Relaxed structures: amorphous Ge33As30Sb6Te31

A learned potential made each cell by melting and quenching, and DFT then relaxed it at 0 K.

A cell of the glass, with its volume free (30 As, 33 Ge, 6 Sb and 31 Te atoms), relaxed in r2SCAN+rVV10:
100
Lattice="14.2564 0 0 0 14.2564 0 0 0 14.2564" pbc="T T T"
As 10.607 3.21 0.008
Te 8.491 7.957 0.134
As 0.756 7.936 0.315
As 0.208 3.764 0.418
Te 3.948 5.715 0.356
Ge 12.285 4.943 0.648
Te 11.021 10.768 0.668
Ge 13.454 12.1 0.705
Ge 5.928 8.426 0.85
Te 2.333 11.581 0.866
As 13.246 0.385 0.978
As 7.239 4.629 1.107
Ge 1.468 5.733 1.257
Te 3.515 2.199 1.443
Ge 9.484 12.961 1.398
As 7.406 0.879 1.548
Te 6.664 11.014 1.636
Ge 8.923 2.855 1.822
Ge 5.945 2.797 2.1
Ge 1.705 9.337 2.088
Te 11.241 0.388 2.613
Sb 4.277 12.391 2.789
Sb 8.13 7.34 2.901
As 12.408 5.73 2.975
Ge 11.514 9.706 3.026
As 3.819 8.655 3.164
Ge 13.956 9.983 3.522
Ge 10.726 7.421 3.584
Ge 2.628 3.284 3.656
As 1.331 5.363 3.666
Te 0.504 1.702 3.816
As 9.315 4.084 3.926
Ge 7.649 9.834 3.878
Sb 6.787 14.015 3.994
As 11.715 3.673 4.159
Ge 1.895 13.636 4.318
Ge 6.055 2.302 4.512
Te 13.716 12.444 4.455
Ge 3.073 6.778 4.677
As 3.537 10.591 4.664
Te 9.932 11.015 4.698
As 5.143 5.404 5.051
Te 8.978 0.337 5.651
As 4.077 3.227 5.661
As 8.168 2.853 5.768
Te 14.086 8.819 5.866
Te 5.866 10.452 5.951
Te 8.315 6.557 6.303
Sb 11.129 7.342 6.304
Ge 0.242 2.029 6.468
Ge 11.764 4.631 6.455
Sb 2.304 0.309 6.834
Ge 13.083 11.16 6.857
Te 12.299 0.821 7.035
Te 0.122 4.599 7.008
Te 2.812 7.718 7.228
Ge 4.944 6.17 7.413
As 5.27 13.908 7.92
Te 8.294 10.935 8.004
As 4.444 11.623 8.14
Ge 9.886 4.32 8.338
Te 0.987 12.272 8.288
As 6.921 7.333 8.408
Ge 10.625 9.64 8.642
As 5.075 4.194 8.919
Te 11.035 12.762 9.315
As 7.301 -0.001 9.498
Ge 13.314 0.017 9.457
Te 2.127 2.356 9.548
Te 11.931 5.636 9.555
Ge 3.483 8.597 9.71
Ge 6.222 10.888 9.666
Ge 4.04 0.584 9.848
As 7.207 5.247 9.774
Te 13.633 8.902 9.88
Ge 1.692 10.367 10.214
Te 9.697 2.274 10.351
Te 9.299 8.532 10.787
As 5.734 8.735 10.768
As 2.278 6.836 10.935
Ge 4.024 5.047 11.007
As 5.984 1.476 11.051
As 7.323 12.437 11.178
Te 12.78 2.875 11.349
Te 3.073 13.063 11.537
Ge 10.396 6.252 11.559
Ge 10.698 11.789 11.797
As 2.761 3.098 11.996
As 6.161 5.843 12.01
As 0.13 10.017 12.119
Ge 9.284 4.024 12.262
As 0.592 4.315 12.319
Te 13.409 12.474 12.263
Sb 5.541 13.686 12.805
Te 4.623 9.695 12.982
As 6.949 3.738 13.079
Te 9.733 14.045 13.112
Ge 2.84 7.632 13.201
Ge 11.932 1.276 13.372
Te 12.051 7.053 13.423

A cell of the glass, with its volume free (30 As, 33 Ge, 6 Sb and 31 Te atoms), relaxed in r2SCAN+rVV10:
100
Lattice="14.0335 0 0 0 14.0335 0 0 0 14.0335" pbc="T T T"
Ge 1.765 4.906 0.417
Ge 3.711 0.475 0.536
Te 13.435 6.281 0.478
As 10.434 3.22 0.671
As 0.08 13.075 0.884
As 3.339 10.853 1.028
Ge 10.29 0.73 1.225
Ge 4.302 5.252 1.27
Sb 11.474 8.732 1.355
Te 6.973 12.417 1.588
Te 0.918 2.649 1.669
As 5.52 9.149 1.834
Te 7.137 5.073 1.888
As 7.502 0.958 2.072
Te 10.381 11.36 2.214
As 3.764 7.452 2.384
Ge 5.039 1.211 2.546
Sb 12.587 4.823 2.799
Te 0.168 9.415 2.843
As 7.653 8.622 2.966
As 2.874 12.089 3.15
As 4.207 3.423 3.296
Te 10.683 6.903 3.409
Te 11.597 1.101 3.584
Ge 8.032 11.051 3.642
Sb 12.74 11.541 3.906
Ge 6.02 4.865 4.216
Ge 4.593 13.502 4.247
Te 0.831 5.753 4.267
As 3.272 10.045 4.448
As 4.495 6.772 4.635
Ge 13.183 7.776 4.983
Ge 6.346 8.311 5.049
As 9.853 13.803 5.05
As 0.878 0.109 5.261
As 0.434 2.6 5.289
Te 9.616 3.799 5.281
Ge 2.898 2.799 5.367
Ge 6.441 12.224 5.428
As 1.516 10.866 5.944
Te 11.372 10.137 6.011
As 5.168 10.236 6.08
As 3.235 0.479 6.168
Te 6.42 1.831 6.269
Ge 7.221 4.525 6.402
Te 8.413 7.377 6.434
Ge 11.336 12.658 6.728
Ge 9.165 1.5 6.77
Te 3.734 4.667 7.106
Te 1.192 8.569 7.058
As 13.491 13.738 7.332
Te 12.252 6.385 7.497
Ge 7.608 12.919 7.643
Ge 0.158 3.041 7.734
Ge 10.268 4.572 7.852
As 2.6 12.041 7.859
As 0.552 5.416 8.181
Te 11.741 2.345 8.291
As 7.405 10.515 8.44
As 13.58 9.742 8.804
Ge 5.946 1.949 8.9
As 0.397 12.101 8.938
Ge 7.947 7.02 9.032
Te 1.699 1.627 9.319
Ge 3.795 3.267 9.314
Te 10.751 12.76 9.325
Te 5.643 13.491 9.367
Te 5.4 7.606 9.626
Te 10.199 8.427 9.71
Ge 3.235 10.66 9.81
As 7.06 4.925 10.115
Ge 5.643 10.173 10.103
Te 8.439 2.668 10.155
Ge 9.106 10.811 10.163
Sb 1.415 8.825 10.548
Sb 13.981 5.842 10.798
As 3.456 5.124 11.038
Te 11.262 4.915 11.137
Te 2.819 12.634 11.582
Te 12.61 1.058 11.78
Te 8.579 13.806 12.021
As 1.49 4.007 12.08
Ge 11.366 7.612 12.062
Te 12.065 10.796 12.394
Ge 6.203 10.616 12.484
Te 5.01 1.857 12.603
As 7.332 5.43 12.556
As 8.624 11.162 12.657
Ge 4.983 4.535 12.923
As 0.302 9.513 12.91
Ge 8.706 3.354 12.952
Te 3.326 7.812 13.124
Ge 12.456 3.513 13.199
Sb 1.101 1.009 13.392
As 5.877 8.354 13.532
Ge 1.444 11.516 13.642
Ge 4.725 12.336 13.635
Ge 11.974 13.301 13.643
Ge 7.386 1.419 13.674
Te 9.231 7.988 13.674

A cell of the glass, with its volume free (30 As, 33 Ge, 6 Sb and 31 Te atoms), relaxed in r2SCAN+rVV10:
100
Lattice="14.098 0 0 0 14.098 0 0 0 14.098" pbc="T T T"
Ge 2.532 3.7 0.023
Ge 11.316 11.509 0.071
Sb 11.352 2.633 0.196
Te 3.453 13.824 0.15
Te 4.648 9.096 0.257
As 7.628 13.289 0.335
Sb 12.655 8.705 0.475
As 2.561 7.477 0.555
Sb 11.119 5.53 0.722
As 13.757 6.213 0.686
Te 7.684 5.727 1.006
As 7.125 10.958 1.101
Ge 7.888 3.19 1.19
As 13.78 2.411 1.437
Ge 5.794 13.781 1.948
As 5.606 2.187 1.956
Ge 9.127 13.981 2.183
Te 13.932 14.037 2.246
As 3.383 10.166 2.289
As 9.866 2.239 2.417
As 1.968 4.29 2.395
Te 4.139 5.986 2.478
As 10.788 12.196 2.511
Ge 2.389 0.238 2.571
Te 9.924 8.267 2.655
Te 13.953 9.619 2.824
Ge 8.877 10.653 2.846
Ge 3.367 2.446 3.265
Ge 5.137 11.718 3.407
Te 12.231 5.145 3.497
Ge 3.917 8.312 3.921
Ge 11.884 8.979 4.224
As 2.958 12.7 4.283
Te 7.534 13.854 4.346
Te 6.543 8.122 4.388
Te 8.103 3.818 5.042
As 7.498 10.6 4.956
Te 11.231 0.725 5.057
Ge 10.487 4.775 5.35
As 4.093 2.389 5.617
Te 1.348 5.732 5.642
Te 0.005 2.272 5.656
As 12.476 7.31 5.934
As 0.786 9.794 5.862
As 11.363 10.666 5.995
Ge 2.598 7.99 6.069
As 3.153 0.177 6.228
Ge 8.791 1.372 6.235
As 10.102 7.004 6.485
Ge 2.095 3.453 6.735
Ge 9.201 9.537 6.654
Te 4.016 10.859 6.837
Ge 12.015 3.398 6.94
Te 5.384 5.384 7.185
As 1.507 11.605 7.334
As 5.153 13.225 7.334
Sb 12.006 13.272 7.288
Ge 6.757 7.75 7.371
As 12.936 9.301 7.372
Ge 4.326 8.376 7.893
Te 9.296 12.818 8.082
Te 6.588 1.659 8.332
As 10.603 2.307 8.756
Te 13.327 4.912 8.802
Ge 7.043 4.168 8.918
Ge 10.515 6.455 8.923
Ge 1.697 3.412 9.244
Te 14.06 1.009 9.267
As 1.141 8.113 9.318
Ge 9.282 9.995 9.325
Ge 3.62 5.328 9.372
As 9.45 4.278 9.606
Ge 1.176 10.6 9.564
Te 6.665 10.491 9.694
Ge 4.383 13.44 9.699
Ge 8.627 0.597 9.911
Te 8.146 7.51 9.96
As 3.462 7.767 10.119
As 3.368 1.528 10.338
Te 12.942 11.437 10.439
Ge 12.424 2.877 10.494
Te 3.245 11.362 10.952
Te 6.651 12.932 11.132
Te 5.569 4.669 11.177
Te 11.396 7.948 11.436
Ge 0.01 7.839 11.47
Ge 5.549 1.954 11.606
Sb 1.383 0.409 11.866
As 11.106 5.376 12.026
Sb 9.605 11.189 12.099
Ge 8.498 5.257 12.317
As 0.239 5.613 12.427
Te 8.466 2.53 12.81
As 2.719 5.807 12.794
Te 11.238 13.956 12.871
Ge 13.483 12.436 12.98
As 0.521 2.616 13.174
Te 7.918 9.277 13.308
Te 1.005 9.526 13.253
Ge 4.471 2.187 13.871

A cell of the glass, with its volume free (30 As, 33 Ge, 6 Sb and 31 Te atoms), relaxed in r2SCAN+rVV10:
100
Lattice="14.2101 0 0 0 14.2101 0 0 0 14.2101" pbc="T T T"
As 11.158 13.956 0.025
Te 14 8 0.142
Te 5.218 0.215 0.507
As 13.079 1.235 0.663
Ge 9.738 7.951 0.709
Sb 3.479 9.286 0.659
Te 5.271 4.533 1.112
Te 1.295 3.928 1.16
Ge 13.787 11.561 1.224
As 8.954 3.675 1.264
Te 0.969 13.922 1.385
Te 10.845 10.168 1.645
Te 12.334 5.393 1.871
Ge 9.807 5.85 2.135
Sb 6.562 12.566 2.12
Ge 6.812 2.71 2.305
Te 6.013 8.304 2.828
Ge 12.04 1.328 2.924
Te 9.528 0.59 3.107
Te 4.048 11.812 3.212
Ge 4.997 5.769 3.533
Te 1.882 7.431 3.53
Ge 1.698 4.797 3.634
Sb 12.383 8.736 3.576
Te 0.39 10.506 3.605
Ge 12.29 3.629 3.771
As 13.222 13.751 4.058
Te 8.466 9.203 4.37
Ge 9.997 12.346 4.448
Te 3.613 3.145 4.522
As 9.121 5.933 4.514
Te 7.058 4.296 4.608
Ge 4.886 9.808 4.706
As 0.812 1.024 4.916
As 10.292 3.829 5.129
As 14.141 4.194 5.303
As 2.021 13.175 5.637
Te 6.351 0.396 5.727
Ge 3.14 8.324 5.731
As 13.065 6.398 5.756
Te 10.929 9.535 5.945
As 11.701 13.49 5.982
Ge 6.849 10.372 6.18
Ge 8.026 12.597 6.158
Te 4.966 6.678 6.662
Ge 3.614 4.445 6.816
As 13.149 11.654 6.83
Ge 4.054 13.921 6.82
Ge 11.321 5.091 6.946
Sb 13.665 1.165 7.272
Te 9.944 1.842 7.636
As 1.663 9.088 7.591
Ge 0.131 7.17 7.713
As 0.802 13.084 7.808
As 1.471 4.853 8.018
Te 9.389 6.494 8.005
Te 4.329 11.647 8.001
As 5.079 3.1 8.259
Te 6.981 9.221 8.546
As 8.469 12.699 8.631
As 3.515 1.296 8.671
Ge 1.261 2.437 8.828
As 11.706 3.433 8.795
As 9.836 10.674 8.958
As 12.107 11.766 9.044
Te 12.77 7.888 9.703
Te 2.915 8.299 9.834
Ge 6.398 11.627 9.815
Ge 9.575 0.411 9.915
Ge 9.877 4.727 9.899
Sb 7.858 2.974 10.122
Ge 2.433 5.735 10.075
As 12.059 14.006 10.055
Ge 4.453 4.328 10.295
Te 6.573 5.67 10.578
Ge 13.478 10.3 10.561
Ge 4.481 0.191 10.783
Ge 1.714 10.686 11.316
Sb 0.977 2.558 11.548
As 0.528 5.203 11.526
Ge 9.729 10.645 11.472
Te 2.027 13.502 11.659
As 8.658 8.435 11.771
Te 3.853 2.521 12.19
Ge 10.093 5.311 12.29
As 12.584 13.123 12.318
Te 11.891 3.399 12.537
As 11.978 10.71 12.487
Te 8.368 12.56 12.639
As 7.754 2.387 12.729
As 10.849 7.609 12.704
Te 4.831 10.677 12.743
Te 3.725 7.028 13.159
As 7.934 4.711 13.488
Ge 10.035 2.023 13.717
Ge 1.391 6.023 13.704
Ge 1.164 10.242 13.837
As 7.521 8.48 13.977
Ge 3.121 12.746 14.055
Ge 7.021 10.905 14.197

A cell of the glass, with its volume free (30 As, 33 Ge, 6 Sb and 31 Te atoms), relaxed in r2SCAN+rVV10:
100
Lattice="14.289 0 0 0 14.289 0 0 0 14.289" pbc="T T T"
Te 5.32 13.569 0.038
As 11.916 8.509 0.074
As 10.319 0.67 0.317
Ge 8.566 11 0.382
Ge 2.082 5.641 0.886
Ge 0.993 1.464 0.99
Te 0.081 4.004 1.143
Te 8.729 5.553 1.206
Te 6.911 1.736 1.346
As 0.812 9.287 1.423
As 5.049 9.609 1.422
Ge 6.413 11.707 1.489
Ge 10.557 10.042 1.57
As 12.057 6.821 1.888
Ge 5.783 6.267 2.146
As 12.104 11.872 2.164
As 10.315 13.564 2.348
Ge 2.935 9.057 2.649
Ge 8.311 3.464 2.759
As 14.219 7.483 2.779
Te 3.086 2.222 3.03
Te 3.209 6.339 3.18
As 13.812 0.947 3.257
Te 6.522 8.568 3.299
As 3.95 14.008 3.386
Ge 6.272 0.58 3.617
Sb 10.45 8.232 3.607
Te 7.38 12.478 3.855
Te 0.646 12.969 3.923
Ge 11.437 0.717 3.998
Te 6.797 4.967 4.279
As 10.203 2.881 4.374
Ge 1.038 2.227 4.742
Te 12.649 9.407 4.95
Te 2.327 9.886 4.998
Ge 4.945 10.92 4.95
Te 0.415 4.834 5.089
As 6.458 2.06 5.61
As 3.9 13.126 5.743
Ge 12.27 3.686 5.939
Sb 10.52 11.128 5.942
As 8.896 1.95 6.301
Te 11.726 13.751 6.267
Ge 1.372 13.183 6.522
Te 10.929 5.881 6.633
As 2.037 1.301 6.76
Ge 5.578 0.151 6.97
Te 8.192 8.743 7.135
Ge 6.147 10.442 7.209
Te 4.081 4.866 7.255
Ge 1.488 4.663 7.491
Sb 8.73 4.365 7.609
Te 7.51 12.787 7.785
As 2.364 7.958 7.996
Te 1.094 10.291 8.093
As 12.533 2.51 8.158
Ge 0.651 2.522 8.396
Te 11.14 11.243 8.73
As 0.534 6.506 8.813
Sb 12.919 8.878 8.829
As 4.392 1.155 8.892
Ge 4.883 10.472 9.356
Te 6.5 2.612 9.551
Ge 8.916 9.633 9.579
As 12.082 4.379 9.723
Ge 9.848 3.378 9.917
Ge 4.302 4.331 9.929
As 10.236 0.847 9.968
Ge 3.842 8.29 9.961
Te 13.945 13.759 10.134
Te 5.841 6.557 10.282
Te 10.339 7.425 10.307
Ge 6.851 12.913 10.384
As 3.185 12.247 10.593
Ge 0.803 3.058 10.868
As 4.768 14.106 10.898
Te 1.591 5.626 11.085
As 6.583 10.602 11.192
Te 14.154 9.314 11.32
As 8.439 0.171 11.547
Ge 12.251 0.979 11.465
As 12.863 3.337 11.806
As 8.446 4.28 11.751
Ge 1.519 13.577 11.931
Ge 7.004 2.245 12.316
Te 11.333 11.466 12.254
As 3.308 8.486 12.43
Te 2.333 1.769 12.561
Ge 13.622 7.036 12.56
Sb 4.292 11.101 12.811
Ge 10.174 7.428 12.945
Sb 5.346 6.855 13.265
Ge 9.431 12.983 13.305
As 10.185 4.926 13.426
Te 7.933 8.713 13.518
Te 3.927 4.429 13.699
As 12.652 0.559 13.9
Ge 1.361 7.689 13.941
Te 1.109 12.044 14.026
Ge 12.838 12.44 14.164

A cell of the glass, with its volume free (30 As, 33 Ge, 6 Sb and 31 Te atoms), relaxed in r2SCAN+rVV10:
100
Lattice="14.27 0 0 0 14.27 0 0 0 14.27" pbc="T T T"
As 2.943 8.183 0.064
Te 14.252 0.443 0.578
Te 3.423 2.914 1.034
Ge 0.339 6.025 1.042
As 3.162 12.276 0.954
As 10.881 12.478 1.015
Sb 9.735 3.374 1.055
Te 10.557 8.031 1.091
Ge 14.068 9.826 1.345
Ge 8.509 13.106 1.492
As 7.182 2.484 1.71
Te 12.992 4.035 1.867
Te 6.713 11.272 1.948
Ge 11.685 10.386 2.041
As 1.249 11.607 2.356
As 8.344 7.93 2.493
As 3.805 8.149 2.455
Ge 9.002 5.459 2.799
As 14.24 7.805 2.83
Sb 1.474 2.02 2.941
Ge 8.273 0.716 3.111
Ge 11.916 7.505 3.41
Sb 2.274 6.155 3.516
Te 10.749 1.416 3.651
Te 6.904 4.211 3.672
Ge 2.641 10.072 3.658
Te 2.971 14.16 4.22
As 11.452 9.685 4.4
Te 10.912 5.45 4.607
As 8.671 11.586 4.564
Te 13.289 12.833 4.552
Te 3.36 3.621 4.67
As 9.068 9.1 4.687
Ge 4.586 10.985 4.952
As 6.704 0.512 5.056
Te 5.755 8.565 5.076
As 0.801 9.355 5.231
Ge 6.595 12.354 5.686
Ge 11.337 14.154 5.806
Ge 0.957 14.071 5.873
As 14.202 2.022 5.988
Ge 2.001 7.343 5.967
Te 0.118 5.633 6.573
Ge 1.782 3.599 6.848
Te 8.453 1.208 6.901
Te 9.979 11.929 6.93
Te 11.952 8.026 7.065
Sb 13.794 10.947 7.211
Te 6.08 4.335 7.356
Te 3.503 10.987 7.356
As 12.348 1.534 7.484
Te 7.977 7.105 7.62
Te 4.374 0.486 7.838
Ge 5.694 8.803 7.753
Ge 9.707 9.228 7.786
As 3.571 7.23 7.948
As 1.161 12.991 8.058
Ge 3.674 4.748 8.184
Ge 5.708 12.348 8.172
Ge 6.418 1.942 8.313
Ge 13.341 14.053 8.949
Te 10.473 4.831 8.995
Te 0.462 9.19 9.439
As 11.927 12.085 9.544
Ge 12.482 7.266 9.621
Te 0.066 4.493 10.057
Ge 8.711 6.576 10.179
Te 8.038 12.114 10.198
Te 10.328 8.879 10.431
As 2.008 1.15 10.466
As 9.413 1.445 10.59
As 3.981 4.702 10.586
Sb 3.032 7.236 10.701
Te 6.885 2.042 10.934
As 4.639 12.996 11.095
As 13.926 0.596 11.205
Ge 10.637 3.467 11.187
Ge 6.561 5.002 11.153
Te 5.728 8.067 11.19
Ge 2.053 3.399 11.371
As 3.292 10.917 11.369
As 1.29 12.328 11.392
Ge 10.299 12.613 11.415
Sb 13.488 10.674 11.486
Ge 13.007 2.852 11.6
As 3.551 0.572 12.367
Ge 6.659 12.397 12.4
As 9.962 0.41 12.772
Te 9.656 5.013 13.017
Te 13.249 6.961 13.199
Te 10.317 10.834 13.331
Ge 0.603 9.022 13.366
Ge 1.894 13.44 13.506
As 1.816 4.233 13.713
Te 5.851 4.81 13.745
Ge 3.833 10.441 13.744
As 7.731 14.249 13.696
As 6.361 10.311 13.78
Ge 13.968 2.946 13.932
Ge 5.486 7.435 13.862
